Relaxed structures from a DFT study of C2H5 adsorbed on Si-terminated C49-TiSi2(021) (axes a < c < b)

They can include metastable forms and reference structures, such as a clean host or a free molecule. Learned potentials proposed many of the starting structures, and made any amorphous part.

A slab (C2H5Si60Ti30), relaxed in rev-vdW-DF2 with the first 50 atoms held:
97
Lattice="11.7086 0 0 -1.6479 11.592 0 0 0 25" pbc="T T F"
Si 1.822 2.099 6
Si 10.859 4.418 6
Si 8.188 6.736 6
Si 5.517 9.055 6
Si 2.845 11.373 6
Si 8.806 2.053 6.371
Si 6.135 4.371 6.371
Si 3.464 6.689 6.371
Si 0.793 9.008 6.371
Si 9.83 11.326 6.371
Ti 7.108 0.096 7.026
Ti 4.437 2.414 7.026
Ti 1.766 4.732 7.026
Ti -0.906 7.051 7.026
Ti 8.132 9.369 7.026
Ti 11.299 2.226 7.299
Ti 8.627 4.544 7.299
Ti 5.956 6.863 7.299
Ti 3.285 9.181 7.299
Ti 0.614 11.499 7.299
Si 9.6 0.269 7.954
Si 6.929 2.587 7.954
Si 4.258 4.906 7.954
Si 1.586 7.224 7.954
Si -1.085 9.543 7.954
Si 4.876 0.222 8.325
Si 2.205 2.541 8.325
Si -0.466 4.859 8.325
Si 8.571 7.177 8.325
Si 5.9 9.496 8.325
Si 0.732 0.844 9.162
Si 9.77 3.162 9.162
Si 7.098 5.481 9.162
Si 4.427 7.799 9.162
Si 1.756 10.117 9.162
Si 7.717 0.797 9.533
Si 5.045 3.115 9.533
Si 2.374 5.434 9.533
Si -0.297 7.752 9.533
Si 8.74 10.07 9.533
Ti 3.347 1.158 10.188
Ti 0.676 3.477 10.188
Ti 9.713 5.795 10.188
Ti 7.042 8.114 10.188
Ti 4.371 10.432 10.188
Ti 10.209 0.97 10.46
Ti 7.538 3.289 10.46
Ti 4.866 5.607 10.46
Ti 2.195 7.926 10.46
Ti -0.476 10.244 10.46
Si 5.84 1.345 11.129
Si 3.171 3.654 11.134
Si 0.501 5.972 11.132
Si 9.545 8.291 11.129
Si 6.874 10.617 11.133
Si 1.143 1.321 11.513
Si 10.185 3.636 11.512
Si 7.51 5.95 11.507
Si 4.81 8.239 11.483
Si 2.162 10.594 11.508
Si 8.71 1.941 12.323
Si 6.039 4.254 12.321
Si 3.359 6.568 12.333
Si 0.691 8.896 12.321
Si 9.732 11.214 12.324
Si 3.916 1.822 12.81
Si 1.252 4.139 12.804
Si 10.297 6.45 12.802
Si 7.641 8.772 12.819
Si 4.937 11.116 12.811
Ti 11.247 2.167 13.34
Ti 8.578 4.484 13.328
Ti 5.911 6.791 13.325
Ti 3.217 9.124 13.32
Ti 0.559 11.441 13.333
Ti 6.454 2.047 13.611
Ti 3.784 4.363 13.612
Ti 1.116 6.679 13.612
Ti 10.155 8.994 13.611
Ti 7.487 11.325 13.613
Si 5.728 9.305 14.239
Si 4.767 0.131 14.365
Si 2.114 2.448 14.367
Si -0.545 4.756 14.367
Si 8.504 7.049 14.354
Si 8.878 2.166 14.636
Si 6.212 4.467 14.636
Si 0.877 9.096 14.636
Si 9.927 11.412 14.637
Si 3.552 6.791 14.65
H 7.167 10.936 15.686
C 6.345 10.172 15.84
H 5.494 10.785 16.183
H 7.723 8.661 16.623
C 6.839 9.23 16.944
H 6.055 8.507 17.214
H 7.108 9.799 17.847

A slab (C2H5Si60Ti30), relaxed in rev-vdW-DF2 with the first 50 atoms held:
97
Lattice="11.7086 0 0 -1.6479 11.592 0 0 0 25" pbc="T T F"
Si 1.822 2.099 6
Si 10.859 4.418 6
Si 8.188 6.736 6
Si 5.517 9.055 6
Si 2.845 11.373 6
Si 8.806 2.053 6.371
Si 6.135 4.371 6.371
Si 3.464 6.689 6.371
Si 0.793 9.008 6.371
Si 9.83 11.326 6.371
Ti 7.108 0.096 7.026
Ti 4.437 2.414 7.026
Ti 1.766 4.732 7.026
Ti -0.906 7.051 7.026
Ti 8.132 9.369 7.026
Ti 11.299 2.226 7.299
Ti 8.627 4.544 7.299
Ti 5.956 6.863 7.299
Ti 3.285 9.181 7.299
Ti 0.614 11.499 7.299
Si 9.6 0.269 7.954
Si 6.929 2.587 7.954
Si 4.258 4.906 7.954
Si 1.586 7.224 7.954
Si -1.085 9.543 7.954
Si 4.876 0.222 8.325
Si 2.205 2.541 8.325
Si -0.466 4.859 8.325
Si 8.571 7.177 8.325
Si 5.9 9.496 8.325
Si 0.732 0.844 9.162
Si 9.77 3.162 9.162
Si 7.098 5.481 9.162
Si 4.427 7.799 9.162
Si 1.756 10.117 9.162
Si 7.717 0.797 9.533
Si 5.045 3.115 9.533
Si 2.374 5.434 9.533
Si -0.297 7.752 9.533
Si 8.74 10.07 9.533
Ti 3.347 1.158 10.188
Ti 0.676 3.477 10.188
Ti 9.713 5.795 10.188
Ti 7.042 8.114 10.188
Ti 4.371 10.432 10.188
Ti 10.209 0.97 10.46
Ti 7.538 3.289 10.46
Ti 4.866 5.607 10.46
Ti 2.195 7.926 10.46
Ti -0.476 10.244 10.46
Si 5.849 1.344 11.133
Si 3.17 3.662 11.129
Si 0.499 5.974 11.132
Si 9.537 8.291 11.134
Si 6.875 10.608 11.129
Si 1.139 1.318 11.508
Si 10.181 3.64 11.512
Si 7.513 5.955 11.514
Si 4.841 8.269 11.509
Si 2.138 10.558 11.483
Si 8.71 1.942 12.323
Si 6.038 4.259 12.324
Si 3.368 6.574 12.321
Si 0.687 8.887 12.333
Si 9.728 11.215 12.321
Si 3.915 1.845 12.819
Si 1.242 4.147 12.802
Si 10.288 6.459 12.804
Si 7.619 8.771 12.81
Si 4.968 11.09 12.81
Ti 11.246 2.169 13.328
Ti 8.577 4.485 13.34
Ti 5.906 6.801 13.333
Ti 3.238 9.107 13.32
Ti 0.55 11.445 13.326
Ti 6.465 2.052 13.612
Ti 3.781 4.365 13.611
Ti 1.113 6.682 13.611
Ti 10.152 8.998 13.612
Ti 7.484 11.315 13.611
Si 4.711 0.025 14.239
Si 2.088 2.457 14.354
Si -0.557 4.767 14.367
Si 8.493 7.075 14.367
Si 5.824 9.376 14.365
Si 8.91 2.139 14.636
Si 6.207 4.48 14.637
Si 3.54 6.785 14.636
Si 9.915 11.416 14.636
Si 0.88 9.108 14.65
H 6.13 1.675 15.688
C 5.483 0.758 15.842
H 4.556 11.588 16.184
H 3.804 1.923 16.622
C 4.482 1.121 16.945
H 3.866 0.249 17.21
H 5.008 1.46 17.85

A slab (C2H5Si60Ti30), relaxed in rev-vdW-DF2 with the first 50 atoms held:
97
Lattice="11.7086 0 0 -1.6479 11.592 0 0 0 25" pbc="T T F"
Si 1.822 2.099 6
Si 10.859 4.418 6
Si 8.188 6.736 6
Si 5.517 9.055 6
Si 2.845 11.373 6
Si 8.806 2.053 6.371
Si 6.135 4.371 6.371
Si 3.464 6.689 6.371
Si 0.793 9.008 6.371
Si 9.83 11.326 6.371
Ti 7.108 0.096 7.026
Ti 4.437 2.414 7.026
Ti 1.766 4.732 7.026
Ti -0.906 7.051 7.026
Ti 8.132 9.369 7.026
Ti 11.299 2.226 7.299
Ti 8.627 4.544 7.299
Ti 5.956 6.863 7.299
Ti 3.285 9.181 7.299
Ti 0.614 11.499 7.299
Si 9.6 0.269 7.954
Si 6.929 2.587 7.954
Si 4.258 4.906 7.954
Si 1.586 7.224 7.954
Si -1.085 9.543 7.954
Si 4.876 0.222 8.325
Si 2.205 2.541 8.325
Si -0.466 4.859 8.325
Si 8.571 7.177 8.325
Si 5.9 9.496 8.325
Si 0.732 0.844 9.162
Si 9.77 3.162 9.162
Si 7.098 5.481 9.162
Si 4.427 7.799 9.162
Si 1.756 10.117 9.162
Si 7.717 0.797 9.533
Si 5.045 3.115 9.533
Si 2.374 5.434 9.533
Si -0.297 7.752 9.533
Si 8.74 10.07 9.533
Ti 3.347 1.158 10.188
Ti 0.676 3.477 10.188
Ti 9.713 5.795 10.188
Ti 7.042 8.114 10.188
Ti 4.371 10.432 10.188
Ti 10.209 0.97 10.46
Ti 7.538 3.289 10.46
Ti 4.866 5.607 10.46
Ti 2.195 7.926 10.46
Ti -0.476 10.244 10.46
Si 5.842 1.335 11.134
Si 3.181 3.653 11.129
Si 0.507 5.981 11.133
Si 9.536 8.299 11.129
Si 6.865 10.61 11.132
Si 1.147 1.313 11.509
Si 10.152 3.603 11.483
Si 7.505 5.954 11.508
Si 4.838 8.277 11.512
Si 2.17 10.591 11.513
Si 8.701 1.932 12.333
Si 6.034 4.259 12.321
Si 3.367 6.578 12.323
Si 0.696 8.895 12.324
Si 9.734 11.21 12.321
Si 3.924 1.815 12.81
Si 1.274 4.134 12.81
Si 10.281 6.481 12.819
Si 7.608 8.784 12.802
Si 4.945 11.095 12.804
Ti 11.251 2.151 13.321
Ti 8.563 4.489 13.325
Ti 5.903 6.805 13.328
Ti 3.234 9.121 13.34
Ti 0.563 11.437 13.333
Ti 6.458 2.042 13.612
Ti 3.79 4.359 13.611
Ti 1.121 6.689 13.613
Ti 10.146 9.001 13.611
Ti 7.478 11.319 13.611
Si -0.63 4.662 14.239
Si 4.797 0.119 14.367
Si 2.13 2.42 14.366
Si 8.454 7.093 14.354
Si 5.809 9.403 14.367
Si 6.22 4.46 14.636
Si 3.567 6.775 14.635
Si 0.863 9.116 14.637
Si 9.905 11.422 14.636
Si 8.894 2.153 14.65
H 0.787 6.314 15.687
C 0.144 5.394 15.841
H 0.869 4.635 16.181
H 10.172 6.554 16.628
C 10.853 5.751 16.946
H 10.239 4.878 17.211
H -0.329 6.089 17.851

A slab (C2H5Si60Ti30), relaxed in rev-vdW-DF2 with the first 50 atoms held:
97
Lattice="11.7086 0 0 -1.6479 11.592 0 0 0 25" pbc="T T F"
Si 1.822 2.099 6
Si 10.859 4.418 6
Si 8.188 6.736 6
Si 5.517 9.055 6
Si 2.845 11.373 6
Si 8.806 2.053 6.371
Si 6.135 4.371 6.371
Si 3.464 6.689 6.371
Si 0.793 9.008 6.371
Si 9.83 11.326 6.371
Ti 7.108 0.096 7.026
Ti 4.437 2.414 7.026
Ti 1.766 4.732 7.026
Ti -0.906 7.051 7.026
Ti 8.132 9.369 7.026
Ti 11.299 2.226 7.299
Ti 8.627 4.544 7.299
Ti 5.956 6.863 7.299
Ti 3.285 9.181 7.299
Ti 0.614 11.499 7.299
Si 9.6 0.269 7.954
Si 6.929 2.587 7.954
Si 4.258 4.906 7.954
Si 1.586 7.224 7.954
Si -1.085 9.543 7.954
Si 4.876 0.222 8.325
Si 2.205 2.541 8.325
Si -0.466 4.859 8.325
Si 8.571 7.177 8.325
Si 5.9 9.496 8.325
Si 0.732 0.844 9.162
Si 9.77 3.162 9.162
Si 7.098 5.481 9.162
Si 4.427 7.799 9.162
Si 1.756 10.117 9.162
Si 7.717 0.797 9.533
Si 5.045 3.115 9.533
Si 2.374 5.434 9.533
Si -0.297 7.752 9.533
Si 8.74 10.07 9.533
Ti 3.347 1.158 10.188
Ti 0.676 3.477 10.188
Ti 9.713 5.795 10.188
Ti 7.042 8.114 10.188
Ti 4.371 10.432 10.188
Ti 10.209 0.97 10.46
Ti 7.538 3.289 10.46
Ti 4.866 5.607 10.46
Ti 2.195 7.926 10.46
Ti -0.476 10.244 10.46
Si 5.848 1.342 11.132
Si 3.172 3.658 11.134
Si 0.502 5.972 11.134
Si 9.537 8.293 11.134
Si 6.87 10.611 11.134
Si 1.139 1.321 11.508
Si 10.188 3.644 11.513
Si 7.517 5.962 11.513
Si 4.842 8.268 11.508
Si 2.14 10.56 11.483
Si 8.721 1.946 12.317
Si 6.042 4.272 12.318
Si 3.37 6.569 12.321
Si 0.687 8.886 12.329
Si 9.724 11.216 12.321
Si 3.925 1.83 12.838
Si 1.251 4.14 12.814
Si 10.293 6.463 12.805
Si 7.618 8.776 12.814
Si 4.954 11.098 12.839
Ti 11.248 2.169 13.333
Ti 8.584 4.494 13.335
Ti 5.907 6.805 13.333
Ti 3.237 9.1 13.311
Ti 0.54 11.44 13.311
Ti 6.485 2.076 13.559
Ti 3.789 4.356 13.616
Ti 1.118 6.683 13.614
Ti 10.154 9.003 13.614
Ti 7.474 11.32 13.616
Si 4.686 0.004 14.274
Si 2.1 2.442 14.369
Si -0.554 4.771 14.364
Si 8.496 7.078 14.364
Si 5.817 9.378 14.369
Si 8.895 2.148 14.633
Si 6.217 4.471 14.633
Si 3.545 6.781 14.636
Si 0.889 9.118 14.642
Si 9.91 11.419 14.636
C 5.151 0.544 16.061
H 6.247 0.465 16.17
H 4.881 1.608 16.178
H 3.072 10.229 17.047
C 2.804 11.292 17.137
H 1.709 11.371 17.056
H 4.744 0.04 18.142
